Relaxed point defects in Na8Bi7SbO24 (R3)

Each is one defect in a periodic cell, named by the atoms that it adds and removes. Nearby atoms may have rearranged, and its site needn't be the most stable one. Unless it was free, the lattice is the bulk crystal's, which may come from another functional.

One Bi vacancy (Bi13Na16O48Sb2, charge -5), loosely relaxed in r2SCAN:
79
Lattice="-5.5534 -9.6187 0 -11.1068 0 0 0 -6.4125 -10.6052" pbc="T T T"
Na -8.419 -14.454 -10.051
Na -11.1 -9.617 -10.099
Na -5.566 -9.538 -10.11
Na -13.73 -14.502 -10.034
O -6.773 -7.909 -9.263
O -3.646 -6.731 -9.324
O -6.244 -14.356 -9.169
O -14.961 -12.676 -9.158
O -6.542 -11.48 -9.169
O -3.485 -9.613 -9.206
O -9.332 -6.615 -9.184
O -11.813 -14.079 -9.106
O -9.46 -12.685 -9.089
O -11.941 -11.423 -9.058
O -9.077 -9.518 -9.133
O -12.222 -7.942 -9.132
Bi -13.793 -11.194 -8.123
Bi -8.395 -11.175 -8.111
Bi -11.127 -6.505 -8.133
Sb -11.087 -12.926 -7.788
Bi -5.545 -12.836 -7.824
Bi -8.133 -7.882 -7.783
Bi -3.014 -7.898 -7.827
O -7.344 -12.566 -6.757
O -12.812 -12.519 -6.768
O -10.083 -11.412 -6.831
O -4.406 -11.429 -6.754
O -13.213 -9.644 -6.813
O -10.12 -7.82 -6.821
O -1.655 -6.546 -6.776
O -10.418 -4.899 -6.772
O -7.656 -9.744 -6.739
O -4.879 -4.544 -6.524
O -4.413 -7.923 -6.406
O -7.495 -6.678 -6.334
Na -11.13 -9.624 -5.902
Na -5.573 -9.661 -5.784
Na -2.808 -4.808 -5.824
Na -8.299 -4.722 -5.82
Na -5.546 -6.341 -5.366
Na -13.86 -11.184 -4.983
Na -8.362 -11.225 -4.977
Na -11.087 -6.435 -4.988
O -11.794 -11.121 -3.864
O -9.432 -9.458 -3.862
O -6.686 -4.666 -3.851
O -6.278 -11.071 -3.797
O -15.054 -9.596 -3.76
O -12.095 -8.266 -3.85
O -6.423 -8.304 -3.808
O -9.09 -6.323 -3.763
O -3.478 -6.33 -3.843
O -12.184 -4.654 -3.823
O -9.293 -3.416 -3.831
O -3.681 -3.432 -3.815
Bi -5.539 -3.217 -2.852
Bi -13.939 -8.056 -2.832
Bi -8.275 -8.03 -2.833
Bi -11.103 -3.168 -2.793
Sb -5.562 -9.628 -2.553
Bi -11.092 -9.608 -2.489
Bi -8.328 -4.806 -2.472
Bi -2.763 -4.837 -2.476
O -12.935 -9.397 -1.482
O -7.252 -9.426 -1.542
O -4.544 -8.258 -1.539
O -9.949 -8.168 -1.472
O -4.607 -4.595 -1.478
O -7.204 -3.337 -1.474
O -4.818 -1.704 -1.508
O -10.461 -1.57 -1.509
O -13.212 -6.553 -1.442
O -7.605 -6.515 -1.45
O -10.128 -4.51 -1.417
O -1.642 -3.381 -1.432
Na -5.524 -6.474 -0.377
Na -2.716 -1.587 -0.353
Na -11.101 -6.407 -0.287
Na -8.373 -1.611 -0.321

One Bi vacancy (Bi13Na16O48Sb2, charge -3, atomic moments summing to 1.7 μB), loosely relaxed in r2SCAN:
79
Lattice="-5.5534 -9.6187 0 -11.1068 0 0 0 -6.4125 -10.6052" pbc="T T T"
Na -13.794 -14.507 -10.072
Na -8.419 -14.432 -10.058
Na -11.108 -9.615 -10.08
Na -5.519 -9.587 -10.132
O -6.761 -7.953 -9.273
O -3.681 -6.757 -9.324
O -6.256 -14.353 -9.166
O -6.525 -11.476 -9.164
O -3.456 -9.612 -9.185
O -12.299 -7.885 -9.15
O -9.333 -6.643 -9.168
O -11.814 -14.071 -9.116
O -14.964 -12.687 -9.15
O -9.472 -12.646 -9.091
O -11.96 -11.526 -9.097
O -9.007 -9.476 -9.135
Bi -13.815 -11.225 -8.11
Bi -8.35 -11.165 -8.106
Bi -11.142 -6.479 -8.129
Sb -11.048 -12.846 -7.755
Bi -5.553 -12.841 -7.813
Bi -2.979 -7.956 -7.771
Bi -8.18 -7.881 -7.735
O -7.352 -12.556 -6.751
O -12.79 -12.54 -6.78
O -10.057 -11.37 -6.822
O -13.169 -9.69 -6.811
O -10.159 -7.821 -6.821
O -1.674 -6.553 -6.779
O -10.427 -4.905 -6.769
O -4.403 -11.438 -6.744
O -7.656 -9.721 -6.728
O -4.87 -4.616 -6.665
O -4.453 -7.921 -6.461
O -7.444 -6.625 -6.415
Na -5.573 -9.658 -5.758
Na -11.115 -9.621 -5.832
Na -2.819 -4.815 -5.831
Na -8.305 -4.718 -5.805
Na -5.537 -6.353 -5.312
Na -13.863 -11.189 -4.952
Na -11.101 -6.43 -4.97
Na -8.339 -11.211 -4.94
O -11.791 -11.127 -3.861
O -9.431 -9.446 -3.85
O -3.474 -6.335 -3.851
O -6.677 -4.663 -3.856
O -6.273 -11.065 -3.787
O -15.054 -9.582 -3.752
O -12.101 -8.269 -3.849
O -6.424 -8.296 -3.796
O -9.081 -6.33 -3.773
O -12.19 -4.639 -3.833
O -9.297 -3.418 -3.828
O -3.702 -3.434 -3.832
Bi -13.936 -8.054 -2.822
Bi -8.269 -8.022 -2.815
Bi -11.108 -3.16 -2.787
Bi -5.545 -3.217 -2.841
Bi -11.1 -9.612 -2.492
Sb -5.563 -9.624 -2.539
Bi -8.324 -4.808 -2.485
Bi -2.764 -4.832 -2.498
O -12.924 -9.382 -1.463
O -7.254 -9.414 -1.523
O -4.53 -8.262 -1.524
O -9.95 -8.185 -1.46
O -13.21 -6.539 -1.453
O -4.591 -4.59 -1.481
O -7.208 -3.346 -1.474
O -4.83 -1.702 -1.497
O -10.474 -1.571 -1.491
O -7.623 -6.5 -1.438
O -10.118 -4.498 -1.42
O -1.649 -3.393 -1.431
Na -5.528 -6.469 -0.394
Na -11.068 -6.401 -0.373
Na -8.384 -1.595 -0.372
Na -2.739 -1.606 -0.399

One Bi vacancy (Bi13Na16O48Sb2, charge -1, atomic moments summing to 1.6 μB), loosely relaxed in r2SCAN:
79
Lattice="-5.5534 -9.6187 0 -11.1068 0 0 0 -6.4125 -10.6052" pbc="T T T"
Na -13.918 -14.473 -10.159
Na -8.334 -14.317 -10.157
Na -5.465 -9.703 -10.192
Na -11.121 -9.596 -10.142
O -6.846 -8.163 -9.285
O -3.472 -6.658 -9.299
O -11.925 -13.98 -9.171
O -3.424 -9.577 -9.161
O -6.238 -14.347 -9.144
O -14.991 -12.669 -9.147
O -11.986 -11.534 -9.118
O -6.545 -11.491 -9.141
O -8.983 -9.484 -9.118
O -12.31 -7.853 -9.124
O -9.322 -6.666 -9.125
O -9.491 -12.678 -9.045
Bi -13.843 -11.231 -8.107
Bi -8.345 -11.19 -8.077
Bi -11.144 -6.45 -8.094
Sb -11.09 -12.812 -7.79
Bi -5.551 -12.835 -7.784
Bi -2.914 -8.005 -7.711
Bi -8.253 -7.909 -7.709
O -12.786 -12.54 -6.785
O -10.067 -11.432 -6.782
O -13.152 -9.724 -6.769
O -7.358 -12.549 -6.724
O -4.401 -11.429 -6.733
O -7.69 -9.694 -6.691
O -10.146 -7.8 -6.75
O -4.595 -7.845 -6.682
O -1.657 -6.586 -6.718
O -10.433 -4.906 -6.744
O -4.943 -4.662 -6.657
O -7.312 -6.496 -6.61
Na -2.805 -4.835 -5.786
Na -8.318 -4.685 -5.765
Na -11.102 -9.64 -5.745
Na -5.551 -9.642 -5.747
Na -5.534 -6.414 -5.161
Na -13.857 -11.193 -4.907
Na -8.325 -11.218 -4.878
Na -11.1 -6.426 -4.893
O -3.464 -6.35 -3.867
O -6.671 -4.655 -3.866
O -3.723 -3.459 -3.86
O -9.297 -3.429 -3.853
O -11.784 -11.125 -3.847
O -6.255 -11.055 -3.805
O -15.055 -9.544 -3.783
O -9.432 -9.454 -3.841
O -12.093 -8.28 -3.838
O -6.432 -8.287 -3.803
O -9.022 -6.343 -3.826
O -12.197 -4.633 -3.847
Bi -13.921 -8.054 -2.812
Bi -8.275 -8.032 -2.808
Bi -11.104 -3.159 -2.807
Bi -5.545 -3.215 -2.833
Sb -5.554 -9.617 -2.551
Bi -11.092 -9.615 -2.471
Bi -8.324 -4.809 -2.504
Bi -2.767 -4.833 -2.512
O -7.237 -9.403 -1.52
O -4.515 -8.275 -1.514
O -13.225 -6.53 -1.452
O -4.583 -4.589 -1.478
O -7.205 -3.365 -1.47
O -4.832 -1.707 -1.471
O -10.476 -1.571 -1.506
O -12.918 -9.381 -1.443
O -9.945 -8.181 -1.445
O -7.63 -6.495 -1.443
O -10.114 -4.498 -1.436
O -1.647 -3.394 -1.449
Na -2.72 -1.615 -0.453
Na -5.534 -6.472 -0.431
Na -11.088 -6.383 -0.441
Na -8.407 -1.612 -0.449

One Bi vacancy (Bi13Na16O48Sb2, charge -4, atomic moments summing to 0.8 μB), loosely relaxed in r2SCAN:
79
Lattice="-5.5534 -9.6187 0 -11.1068 0 0 0 -6.4125 -10.6052" pbc="T T T"
Na -13.818 -14.511 -10.097
Na -11.117 -9.66 -10.087
Na -5.56 -9.508 -10.095
Na -8.411 -14.457 -10.046
O -6.783 -7.863 -9.256
O -3.673 -6.738 -9.332
O -6.247 -14.357 -9.173
O -6.523 -11.476 -9.164
O -3.47 -9.635 -9.224
O -9.343 -6.618 -9.185
O -11.871 -14.029 -9.115
O -14.96 -12.695 -9.146
O -9.477 -12.676 -9.064
O -11.967 -11.571 -9.101
O -9.069 -9.526 -9.138
O -12.228 -7.953 -9.143
Bi -13.822 -11.211 -8.115
Bi -8.361 -11.16 -8.111
Bi -11.136 -6.512 -8.141
Bi -5.555 -12.855 -7.816
Bi -8.147 -7.866 -7.766
Bi -3.013 -7.906 -7.84
Sb -11.046 -12.856 -7.723
O -7.357 -12.561 -6.757
O -12.791 -12.524 -6.763
O -10.067 -11.369 -6.808
O -13.183 -9.67 -6.844
O -10.127 -7.821 -6.826
O -1.661 -6.558 -6.786
O -10.428 -4.909 -6.769
O -4.407 -11.453 -6.741
O -7.649 -9.729 -6.738
O -4.87 -4.615 -6.631
O -4.396 -7.955 -6.406
O -7.497 -6.655 -6.337
Na -11.129 -9.596 -5.86
Na -5.572 -9.669 -5.767
Na -2.814 -4.824 -5.837
Na -8.315 -4.71 -5.808
Na -5.543 -6.365 -5.358
Na -13.858 -11.17 -4.975
Na -8.343 -11.206 -4.963
Na -11.086 -6.437 -4.998
O -11.787 -11.122 -3.861
O -9.429 -9.445 -3.851
O -12.094 -8.269 -3.853
O -6.675 -4.658 -3.852
O -6.276 -11.066 -3.788
O -6.42 -8.302 -3.799
O -9.094 -6.318 -3.753
O -3.472 -6.329 -3.849
O -12.181 -4.646 -3.828
O -9.288 -3.408 -3.825
O -3.687 -3.426 -3.825
O -15.054 -9.593 -3.749
Bi -13.933 -8.056 -2.836
Bi -8.268 -8.018 -2.823
Bi -11.103 -3.161 -2.79
Bi -5.536 -3.212 -2.84
Bi -11.094 -9.608 -2.487
Sb -5.562 -9.624 -2.539
Bi -8.318 -4.8 -2.477
Bi -2.76 -4.833 -2.491
O -12.932 -9.389 -1.474
O -7.251 -9.411 -1.528
O -4.531 -8.253 -1.532
O -9.948 -8.175 -1.462
O -13.203 -6.546 -1.457
O -4.592 -4.593 -1.481
O -7.201 -3.337 -1.469
O -4.819 -1.699 -1.498
O -10.471 -1.571 -1.494
O -7.61 -6.5 -1.44
O -10.118 -4.5 -1.417
O -1.643 -3.392 -1.43
Na -5.524 -6.461 -0.374
Na -11.056 -6.402 -0.361
Na -2.714 -1.59 -0.357
Na -8.392 -1.611 -0.323

One Bi vacancy (Bi13Na16O48Sb2, charge -2, atomic moments summing to 2.5 μB), loosely relaxed in r2SCAN:
79
Lattice="-5.5534 -9.6187 0 -11.1068 0 0 0 -6.4125 -10.6052" pbc="T T T"
Na -5.488 -9.669 -10.175
Na -8.36 -14.311 -10.143
Na -11.101 -9.576 -10.116
Na -13.756 -14.495 -10.025
O -6.891 -8.164 -9.27
O -3.4 -6.677 -9.316
O -6.256 -14.328 -9.153
O -11.717 -14.147 -9.109
O -14.961 -12.679 -9.144
O -9.459 -12.595 -9.13
O -11.967 -11.463 -9.114
O -6.516 -11.468 -9.149
O -3.455 -9.575 -9.144
O -8.964 -9.449 -9.127
O -12.344 -7.838 -9.144
O -9.343 -6.64 -9.117
Bi -13.806 -11.228 -8.111
Bi -8.336 -11.167 -8.093
Bi -11.174 -6.44 -8.109
Sb -11.059 -12.826 -7.846
Bi -5.543 -12.824 -7.798
Bi -2.94 -8.003 -7.694
Bi -8.28 -7.889 -7.657
O -12.765 -12.555 -6.809
O -10.06 -11.412 -6.829
O -13.157 -9.712 -6.762
O -10.238 -7.836 -6.796
O -4.831 -4.631 -6.755
O -7.338 -12.534 -6.734
O -4.377 -11.436 -6.733
O -7.704 -9.708 -6.686
O -1.689 -6.569 -6.729
O -10.453 -4.902 -6.744
O -4.591 -7.895 -6.627
O -7.434 -6.568 -6.482
Na -11.105 -9.67 -5.771
Na -5.58 -9.668 -5.756
Na -2.788 -4.79 -5.805
Na -8.328 -4.694 -5.792
Na -5.548 -6.351 -5.31
Na -13.863 -11.2 -4.924
Na -8.341 -11.219 -4.911
Na -11.117 -6.443 -4.926
O -6.679 -4.653 -3.867
O -11.792 -11.125 -3.844
O -6.266 -11.07 -3.803
O -15.052 -9.568 -3.764
O -9.441 -9.454 -3.847
O -12.109 -8.278 -3.829
O -6.43 -8.303 -3.813
O -3.476 -6.354 -3.848
O -9.071 -6.338 -3.791
O -12.206 -4.64 -3.846
O -3.723 -3.451 -3.845
O -9.302 -3.43 -3.844
Bi -13.936 -8.061 -2.793
Bi -8.272 -8.029 -2.824
Bi -11.112 -3.168 -2.802
Bi -5.551 -3.215 -2.832
Sb -5.563 -9.629 -2.552
Bi -11.099 -9.609 -2.474
Bi -8.328 -4.813 -2.496
Bi -2.771 -4.838 -2.504
O -7.251 -9.413 -1.533
O -4.532 -8.284 -1.512
O -9.944 -8.179 -1.457
O -7.61 -6.5 -1.457
O -4.59 -4.589 -1.477
O -7.216 -3.354 -1.473
O -4.837 -1.702 -1.474
O -10.485 -1.579 -1.5
O -12.916 -9.379 -1.428
O -13.225 -6.535 -1.44
O -10.122 -4.501 -1.43
O -1.653 -3.397 -1.444
Na -5.511 -6.484 -0.412
Na -11.087 -6.393 -0.39
Na -8.419 -1.589 -0.408
Na -2.723 -1.615 -0.443

One Sb vacancy (Bi14Na16O48Sb, charge -5), loosely relaxed in r2SCAN:
79
Lattice="-5.5534 -9.6187 0 -11.1068 0 0 0 -6.4125 -10.6052" pbc="T T T"
Na -8.294 -14.477 -10.129
Na -13.944 -14.438 -10.133
Na -11.082 -9.561 -10.128
Na -5.549 -9.622 -10.003
O -11.859 -14.58 -9.524
O -9.206 -12.598 -9.527
O -12.252 -11.293 -9.523
O -15.021 -12.678 -9.152
O -9.017 -9.507 -9.156
O -3.725 -6.677 -9.16
O -6.223 -14.348 -9.136
O -6.565 -11.439 -9.091
O -3.463 -9.589 -9.091
O -12.227 -7.834 -9.136
O -6.625 -7.836 -9.097
O -9.315 -6.673 -9.136
Bi -8.543 -11.361 -8.11
Bi -13.654 -11.34 -8.103
Bi -11.107 -6.413 -8.072
Bi -5.569 -6.166 -8.117
Bi -5.538 -12.743 -7.779
Bi -8.267 -8.069 -7.782
Bi -2.854 -8.041 -7.782
O -4.437 -11.316 -6.771
O -7.583 -9.735 -6.771
O -4.643 -7.797 -6.772
O -7.328 -12.628 -6.717
O -13.168 -9.647 -6.716
O -10.122 -7.775 -6.73
O -7.273 -6.573 -6.723
O -1.672 -6.582 -6.729
O -10.423 -4.88 -6.728
O -13.006 -12.528 -6.632
O -9.907 -11.325 -6.639
O -4.851 -5 -6.641
Na -11.102 -9.693 -5.805
Na -5.552 -9.617 -5.811
Na -8.27 -4.761 -5.813
Na -2.841 -4.779 -5.807
Na -13.901 -11.214 -4.985
Na -8.313 -11.207 -4.987
Na -5.559 -6.431 -4.987
Na -11.106 -6.41 -4.928
O -11.822 -11.115 -3.8
O -6.246 -11.048 -3.822
O -15.077 -9.507 -3.829
O -9.445 -9.48 -3.831
O -6.446 -8.305 -3.824
O -12.075 -8.247 -3.823
O -9.035 -6.335 -3.818
O -3.488 -6.315 -3.838
O -12.207 -4.654 -3.82
O -6.677 -4.676 -3.803
O -9.281 -3.436 -3.831
O -3.715 -3.436 -3.801
Bi -13.93 -8.035 -2.829
Bi -8.292 -8.048 -2.822
Bi -11.1 -3.157 -2.82
Bi -5.553 -3.204 -2.806
Sb -5.551 -9.619 -2.568
Bi -11.111 -9.601 -2.446
Bi -8.341 -4.82 -2.446
Bi -2.758 -4.812 -2.448
O -12.99 -9.428 -1.506
O -7.239 -9.439 -1.541
O -4.553 -8.246 -1.543
O -7.551 -6.533 -1.507
O -1.668 -3.279 -1.499
O -10.418 -1.551 -1.54
O -9.935 -8.179 -1.442
O -13.224 -6.546 -1.448
O -4.596 -4.576 -1.439
O -10.158 -4.511 -1.44
O -7.215 -3.352 -1.436
O -4.848 -1.692 -1.435
Na -5.558 -6.425 -0.324
Na -8.333 -1.594 -0.324
Na -2.764 -1.601 -0.324
Na -11.107 -6.415 -0.022

One Sb vacancy (Bi14Na16O48Sb, charge -3, atomic moments summing to 1.6 μB), loosely relaxed in r2SCAN:
79
Lattice="-5.5534 -9.6187 0 -11.1068 0 0 0 -6.4125 -10.6052" pbc="T T T"
Na -8.277 -14.48 -10.147
Na -13.955 -14.448 -10.147
Na -5.55 -9.616 -10.081
Na -11.084 -9.546 -10.144
O -11.902 -14.504 -9.42
O -9.251 -12.669 -9.424
O -12.169 -11.296 -9.416
O -9.022 -9.541 -9.157
O -3.75 -6.649 -9.156
O -6.203 -14.34 -9.144
O -14.989 -12.668 -9.15
O -6.499 -11.433 -9.102
O -3.502 -9.541 -9.099
O -6.65 -7.888 -9.103
O -12.246 -7.823 -9.144
O -9.319 -6.698 -9.147
Bi -8.452 -11.37 -8.182
Bi -13.689 -11.264 -8.161
Bi -5.621 -6.225 -8.176
Bi -11.107 -6.415 -8.088
Bi -5.512 -12.766 -7.791
Bi -8.299 -8.078 -7.794
Bi -2.849 -8.011 -7.794
O -4.348 -11.373 -6.752
O -7.68 -9.794 -6.756
O -4.645 -7.688 -6.759
O -7.318 -12.607 -6.736
O -13.199 -9.645 -6.727
O -10.135 -7.787 -6.742
O -7.263 -6.601 -6.733
O -1.674 -6.568 -6.741
O -10.407 -4.888 -6.74
O -12.998 -12.512 -6.614
O -9.882 -11.303 -6.623
O -4.863 -5.015 -6.617
Na -11.14 -9.661 -5.783
Na -5.552 -9.619 -5.833
Na -8.273 -4.8 -5.792
Na -2.805 -4.765 -5.783
Na -13.888 -11.185 -4.917
Na -8.292 -11.235 -4.919
Na -11.108 -6.41 -4.911
Na -5.587 -6.436 -4.918
O -11.807 -11.122 -3.815
O -6.227 -11.057 -3.829
O -15.078 -9.485 -3.832
O -9.444 -9.475 -3.836
O -12.09 -8.253 -3.828
O -6.463 -8.317 -3.832
O -9.02 -6.345 -3.829
O -3.482 -6.321 -3.836
O -6.678 -4.664 -3.815
O -12.208 -4.639 -3.829
O -9.287 -3.442 -3.836
O -3.726 -3.447 -3.813
Bi -13.93 -8.034 -2.812
Bi -8.295 -8.048 -2.811
Bi -11.098 -3.16 -2.808
Bi -5.553 -3.206 -2.799
Sb -5.553 -9.618 -2.572
Bi -11.11 -9.599 -2.46
Bi -8.344 -4.823 -2.462
Bi -2.755 -4.814 -2.459
O -12.973 -9.422 -1.496
O -7.24 -9.432 -1.54
O -4.549 -8.251 -1.539
O -7.567 -6.526 -1.497
O -1.668 -3.296 -1.489
O -10.427 -1.553 -1.538
O -9.945 -8.181 -1.441
O -13.221 -6.536 -1.442
O -4.583 -4.57 -1.444
O -10.151 -4.518 -1.438
O -7.217 -3.366 -1.443
O -4.857 -1.685 -1.443
Na -5.541 -6.424 -0.359
Na -8.348 -1.61 -0.361
Na -2.77 -1.585 -0.359
Na -11.105 -6.412 -0.045

One Sb vacancy (Bi14Na16O48Sb, charge -1, atomic moments summing to 3.2 μB), loosely relaxed in r2SCAN:
79
Lattice="-5.5534 -9.6187 0 -11.1068 0 0 0 -6.4125 -10.6052" pbc="T T T"
Na -8.277 -14.537 -10.193
Na -11.107 -9.553 -10.167
Na -5.558 -9.634 -10.165
Na -13.891 -14.42 -10.147
O -11.769 -14.387 -9.307
O -9.361 -12.751 -9.31
O -6.21 -14.333 -9.165
O -15.001 -12.635 -9.204
O -6.554 -11.475 -9.177
O -12.037 -11.346 -9.228
O -9.011 -9.565 -9.184
O -12.244 -7.825 -9.155
O -9.307 -6.694 -9.167
O -3.75 -6.678 -9.175
O -3.511 -9.518 -9.133
O -6.664 -7.892 -9.142
Bi -8.405 -11.309 -8.16
Bi -13.732 -11.229 -8.205
Bi -5.59 -6.306 -8.189
Bi -11.107 -6.411 -8.113
Bi -5.507 -12.795 -7.82
Bi -8.323 -8.051 -7.807
Bi -2.815 -8.004 -7.793
O -7.339 -12.581 -6.784
O -4.355 -11.387 -6.79
O -7.699 -9.769 -6.758
O -10.131 -7.768 -6.755
O -4.622 -7.679 -6.757
O -7.235 -6.584 -6.786
O -10.42 -4.889 -6.758
O -13.233 -9.672 -6.746
O -1.65 -6.576 -6.747
O -13.172 -12.579 -6.625
O -9.863 -11.14 -6.63
O -4.708 -5.178 -6.612
Na -5.542 -9.621 -5.771
Na -11.194 -9.555 -5.716
Na -8.339 -4.893 -5.721
Na -2.684 -4.784 -5.711
Na -13.911 -11.173 -4.873
Na -8.289 -11.214 -4.86
Na -11.106 -6.409 -4.876
Na -5.574 -6.45 -4.861
O -11.811 -11.114 -3.831
O -6.23 -11.057 -3.813
O -15.079 -9.485 -3.807
O -9.45 -9.452 -3.84
O -12.103 -8.257 -3.824
O -6.467 -8.313 -3.811
O -9.009 -6.345 -3.835
O -3.466 -6.332 -3.836
O -6.678 -4.66 -3.836
O -12.213 -4.628 -3.832
O -9.306 -3.446 -3.842
O -3.728 -3.447 -3.834
Bi -13.928 -8.034 -2.79
Bi -8.302 -8.04 -2.797
Bi -11.102 -3.162 -2.796
Bi -5.555 -3.199 -2.821
Bi -11.11 -9.602 -2.466
Sb -5.558 -9.619 -2.549
Bi -8.337 -4.812 -2.478
Bi -2.77 -4.813 -2.472
O -12.947 -9.391 -1.452
O -7.247 -9.418 -1.518
O -4.541 -8.261 -1.515
O -4.594 -4.564 -1.456
O -7.216 -3.358 -1.456
O -1.662 -3.337 -1.458
O -4.859 -1.686 -1.45
O -10.447 -1.562 -1.514
O -9.956 -8.184 -1.433
O -13.235 -6.52 -1.424
O -7.622 -6.509 -1.449
O -10.136 -4.52 -1.432
Na -5.539 -6.446 -0.424
Na -8.363 -1.604 -0.416
Na -2.768 -1.595 -0.402
Na -11.134 -6.371 -0.198

One Sb vacancy (Bi14Na16O48Sb, charge -4, atomic moments summing to 0.8 μB), loosely relaxed in r2SCAN:
79
Lattice="-5.5534 -9.6187 0 -11.1068 0 0 0 -6.4125 -10.6052" pbc="T T T"
Na -13.964 -14.454 -10.144
Na -8.287 -14.509 -10.138
Na -11.081 -9.524 -10.147
Na -5.519 -9.593 -10.044
O -11.885 -14.621 -9.526
O -9.228 -12.651 -9.468
O -12.207 -11.264 -9.502
O -9.015 -9.536 -9.158
O -6.215 -14.33 -9.135
O -14.987 -12.677 -9.136
O -6.495 -11.415 -9.113
O -3.466 -9.595 -9.08
O -6.644 -7.879 -9.052
O -12.249 -7.821 -9.139
O -9.34 -6.697 -9.144
O -3.746 -6.678 -9.147
Bi -8.431 -11.363 -8.202
Bi -13.628 -11.318 -8.098
Bi -11.131 -6.411 -8.078
Bi -5.582 -6.174 -8.102
Bi -5.505 -12.762 -7.779
Bi -8.305 -8.051 -7.778
Bi -2.872 -8.042 -7.773
O -7.348 -12.613 -6.765
O -4.433 -11.338 -6.752
O -4.668 -7.795 -6.765
O -7.747 -9.809 -6.744
O -13.178 -9.628 -6.702
O -10.148 -7.787 -6.737
O -7.287 -6.594 -6.696
O -1.679 -6.576 -6.729
O -10.409 -4.89 -6.73
O -12.911 -12.47 -6.635
O -9.879 -11.232 -6.638
O -4.875 -4.985 -6.636
Na -5.606 -9.63 -5.84
Na -2.846 -4.793 -5.813
Na -8.228 -4.722 -5.824
Na -11.154 -9.63 -5.747
Na -13.898 -11.2 -4.986
Na -5.555 -6.438 -4.977
Na -8.288 -11.252 -4.922
Na -11.103 -6.401 -4.934
O -11.815 -11.116 -3.801
O -6.233 -11.054 -3.836
O -15.079 -9.497 -3.839
O -9.447 -9.481 -3.827
O -6.459 -8.317 -3.841
O -12.071 -8.242 -3.821
O -9.027 -6.341 -3.826
O -3.479 -6.314 -3.841
O -6.669 -4.669 -3.81
O -12.208 -4.642 -3.833
O -9.275 -3.443 -3.839
O -3.723 -3.441 -3.811
Bi -13.929 -8.038 -2.828
Bi -8.286 -8.043 -2.819
Bi -11.092 -3.158 -2.821
Bi -5.554 -3.205 -2.8
Sb -5.554 -9.62 -2.577
Bi -8.33 -4.827 -2.459
Bi -2.753 -4.811 -2.456
Bi -11.119 -9.6 -2.441
O -12.995 -9.433 -1.505
O -7.242 -9.44 -1.544
O -4.554 -8.247 -1.549
O -7.553 -6.531 -1.499
O -1.665 -3.28 -1.507
O -10.419 -1.552 -1.543
O -9.934 -8.183 -1.441
O -13.231 -6.543 -1.446
O -4.58 -4.565 -1.439
O -10.143 -4.51 -1.441
O -7.213 -3.363 -1.432
O -4.852 -1.689 -1.431
Na -5.535 -6.42 -0.331
Na -8.329 -1.595 -0.326
Na -2.764 -1.611 -0.319
Na -11.126 -6.426 -0.011

One Sb vacancy (Bi14Na16O48Sb, charge -2, atomic moments summing to 0.8 μB), loosely relaxed in r2SCAN:
79
Lattice="-5.5534 -9.6187 0 -11.1068 0 0 0 -6.4125 -10.6052" pbc="T T T"
Na -13.965 -14.466 -10.156
Na -8.252 -14.503 -10.16
Na -5.554 -9.613 -10.152
Na -11.085 -9.526 -10.157
O -9.261 -12.745 -9.33
O -12.072 -11.289 -9.296
O -11.961 -14.426 -9.247
O -6.18 -14.333 -9.163
O -14.98 -12.646 -9.188
O -9.001 -9.559 -9.193
O -12.267 -7.805 -9.165
O -9.326 -6.718 -9.161
O -3.774 -6.652 -9.177
O -6.455 -11.421 -9.12
O -3.525 -9.51 -9.13
O -6.668 -7.919 -9.128
Bi -8.4 -11.368 -8.225
Bi -13.716 -11.221 -8.217
Bi -5.638 -6.286 -8.198
Bi -11.112 -6.413 -8.104
Bi -5.489 -12.787 -7.802
Bi -8.332 -8.091 -7.802
Bi -2.844 -7.99 -7.803
O -7.297 -12.588 -6.763
O -4.318 -11.387 -6.765
O -7.703 -9.808 -6.769
O -13.214 -9.65 -6.76
O -10.151 -7.781 -6.751
O -4.637 -7.662 -6.758
O -1.669 -6.568 -6.751
O -7.249 -6.65 -6.744
O -10.411 -4.9 -6.746
O -13.247 -12.55 -6.609
O -9.793 -11.115 -6.621
O -4.789 -5.105 -6.598
Na -5.555 -9.612 -5.81
Na -2.722 -4.76 -5.762
Na -11.176 -9.577 -5.739
Na -8.326 -4.903 -5.743
Na -13.911 -11.167 -4.887
Na -8.262 -11.229 -4.892
Na -5.593 -6.466 -4.872
Na -11.112 -6.41 -4.895
O -11.809 -11.12 -3.833
O -6.215 -11.057 -3.823
O -15.077 -9.477 -3.82
O -9.441 -9.464 -3.836
O -12.095 -8.258 -3.831
O -6.469 -8.323 -3.82
O -9.019 -6.347 -3.829
O -3.471 -6.329 -3.844
O -6.682 -4.666 -3.836
O -12.201 -4.631 -3.835
O -9.294 -3.446 -3.836
O -3.727 -3.45 -3.843
Bi -13.924 -8.029 -2.8
Bi -8.299 -8.044 -2.798
Bi -11.095 -3.161 -2.798
Bi -5.552 -3.208 -2.825
Sb -5.553 -9.617 -2.559
Bi -11.109 -9.605 -2.47
Bi -8.341 -4.819 -2.467
Bi -2.758 -4.81 -2.481
O -12.957 -9.41 -1.476
O -7.241 -9.426 -1.526
O -4.542 -8.253 -1.526
O -7.575 -6.518 -1.485
O -4.584 -4.568 -1.464
O -7.209 -3.363 -1.455
O -1.671 -3.308 -1.484
O -4.859 -1.692 -1.456
O -10.431 -1.554 -1.523
O -9.952 -8.194 -1.428
O -13.225 -6.521 -1.439
O -10.14 -4.513 -1.426
Na -5.53 -6.419 -0.381
Na -8.351 -1.616 -0.387
Na -2.772 -1.585 -0.39
Na -11.104 -6.422 -0.012
